Relaxed crystal structures

Sb4Si3O12 (I-43d), relaxed in r2SCAN+rVV10:
{"group": "I-43d", "cell": {"a": 10.218}, "sites": [["Sb", "16c", 0.0936, 0.0936, 0.0936], ["Si", "12a", 0.375, 0, 0.25], ["O", "48e", 0.0633, 0.1353, 0.2841]]}

Cs2SbOF5 (Cm), relaxed in r2SCAN+rVV10:
{"group": "Cm", "cell": {"a": 10.956, "b": 6.218, "c": 4.926, "beta": 91.09}, "sites": [["Cs", "2a", 0.333, 0, 0.7], ["Cs", "2a", 0.6781, 0, 0.312], ["Sb", "2a", 0.0192, 0, 0.024], ["O", "2a", 0.1648, 0, 0.2148], ["F", "2a", 0.8691, 0, 0.806], ["F", "4b", 0.9331, 0.2219, 0.2246], ["F", "4b", 0.0683, 0.2284, 0.7758]]}

K2SbOF5 (Cm), relaxed in r2SCAN+rVV10:
{"group": "Cm", "cell": {"a": 10.182, "b": 5.7, "c": 4.609, "beta": 90.38}, "sites": [["K", "2a", 0.333, 0, 0.7], ["K", "2a", 0.6804, 0, 0.3094], ["Sb", "2a", 0.0181, 0, 0.0216], ["O", "2a", 0.175, 0, 0.2186], ["F", "2a", 0.856, 0, 0.7925], ["F", "4b", 0.9248, 0.2412, 0.235], ["F", "4b", 0.071, 0.2504, 0.7589]]}

Na2SbOF5 (Pmn21), relaxed in r2SCAN+rVV10:
{"group": "Pmn2_1", "cell": {"a": 9.984, "b": 4.996, "c": 5.003}, "sites": [["Na", "4b", 0.3398, 0.247, 0], ["Sb", "2a", 0, 0.276, 0.0228], ["O", "2a", 0, 0.5333, 0.2808], ["F", "2a", 0, 1.0004, 0.7482], ["F", "4b", 0.1444, 0.4276, 0.8074], ["F", "4b", 0.1444, 0.0598, 0.1749]]}

KNaSbOF5 (P4212), relaxed in r2SCAN:
{"group": "P42_12", "cell": {"a": 5.944, "c": 8.353}, "sites": [["K", "2a", 0, 0, 0], ["Na", "2c", 0, 0.5, 0.2687], ["Sb", "2c", 0, 0.5, 0.7641], ["O", "2c", 0, 0.5, 0.9853], ["F", "2c", 0, 0.5, 0.5371], ["F", "8g", 0.2065, 0.2464, 0.7494]]}

K2SbOF5 (P4nc), relaxed in r2SCAN+rVV10:
{"group": "P4nc", "cell": {"a": 5.647, "c": 9.343}, "sites": [["K", "4b", 0, 0.5, 0], ["Sb", "2a", 0, 0, 0.2388], ["O", "2a", 0, 0, 0.0419], ["F", "2a", 0, 0, 0.4491], ["F", "8c", 0.1758, 0.292, 0.2632]]}

K2SbOF5 (C2/m), relaxed in r2SCAN+rVV10:
{"group": "C2/m", "cell": {"a": 10.303, "b": 5.661, "c": 9.361, "beta": 87.05}, "sites": [["K", "4i", 0.3471, 0, 0.1164], ["K", "4i", 0.6846, 0, 0.4135], ["Sb", "4i", 0.0261, 0, 0.2577], ["O", "4i", 0.1778, 0, 0.352], ["F", "4i", 0.8668, 0, 0.1559], ["F", "8j", 0.9355, 0.2485, 0.3654], ["F", "8j", 0.0835, 0.2444, 0.1216]]}

RbKSbOF5 (Cm), relaxed in r2SCAN+rVV10:
{"group": "Cm", "cell": {"a": 10.386, "b": 5.773, "c": 4.712, "beta": 90.24}, "sites": [["Rb", "2a", 0.333, 0, 0.7], ["K", "2a", 0.6806, 0, 0.3121], ["Sb", "2a", 0.0192, 0, 0.0195], ["O", "2a", 0.1705, 0, 0.2206], ["F", "2a", 0.8622, 0, 0.7908], ["F", "4b", 0.9262, 0.2374, 0.2275], ["F", "4b", 0.0739, 0.2468, 0.7631]]}

K2SbOF5 (P21/m), relaxed in r2SCAN:
{"group": "P2_1/m", "cell": {"a": 10.267, "b": 5.75, "c": 4.685, "beta": 89.96}, "sites": [["K", "2e", 0.5671, 0.25, 0.6863], ["K", "2e", 0.918, 0.25, 0.3032], ["Sb", "2e", 0.255, 0.25, 0.0207], ["O", "2e", 0.41, 0.25, 0.2148], ["F", "2e", 0.0949, 0.25, 0.7957], ["F", "4f", 0.1588, 0.4888, 0.2306], ["F", "4f", 0.3058, 0.4966, 0.7592]]}

K2SbOF5 (P31), relaxed in r2SCAN+rVV10:
{"group": "P3_1", "cell": {"a": 5.793, "c": 13.923}, "sites": [["K", "3a", 0.34, 0.6597, 0.9], ["K", "3a", 0.6797, 0.3181, 0.1012], ["Sb", "3a", 0.0184, 0.9712, 0.0093], ["O", "3a", 0.1851, 0.8154, 0.0708], ["F", "3a", 0.8447, 0.1326, 0.9397], ["F", "3a", 0.1715, 0.304, 0.0805], ["F", "3a", 0.6915, 0.8157, 0.0841], ["F", "3a", 0.3086, 0.1619, 0.9174], ["F", "3a", 0.8248, 0.6709, 0.9215]]}

Na2SbOF5 (Pca21), relaxed in r2SCAN+rVV10:
{"group": "Pca2_1", "cell": {"a": 17.812, "b": 4.992, "c": 5.508}, "sites": [["Na", "4a", 0.8008, 0.7692, 0.25], ["Na", "4a", 0.4742, 0.7376, 0.2582], ["Sb", "4a", 0.1387, 0.7624, 0.2632], ["O", "4a", 0.2062, 0.9838, 0.4077], ["F", "4a", 0.204, 0.5066, 0.104], ["F", "4a", 0.1201, 0.9592, 0.9622], ["F", "4a", 0.1209, 0.5191, 0.5371], ["F", "4a", 0.0481, 0.9403, 0.3949], ["F", "4a", 0.0613, 0.5362, 0.1116]]}
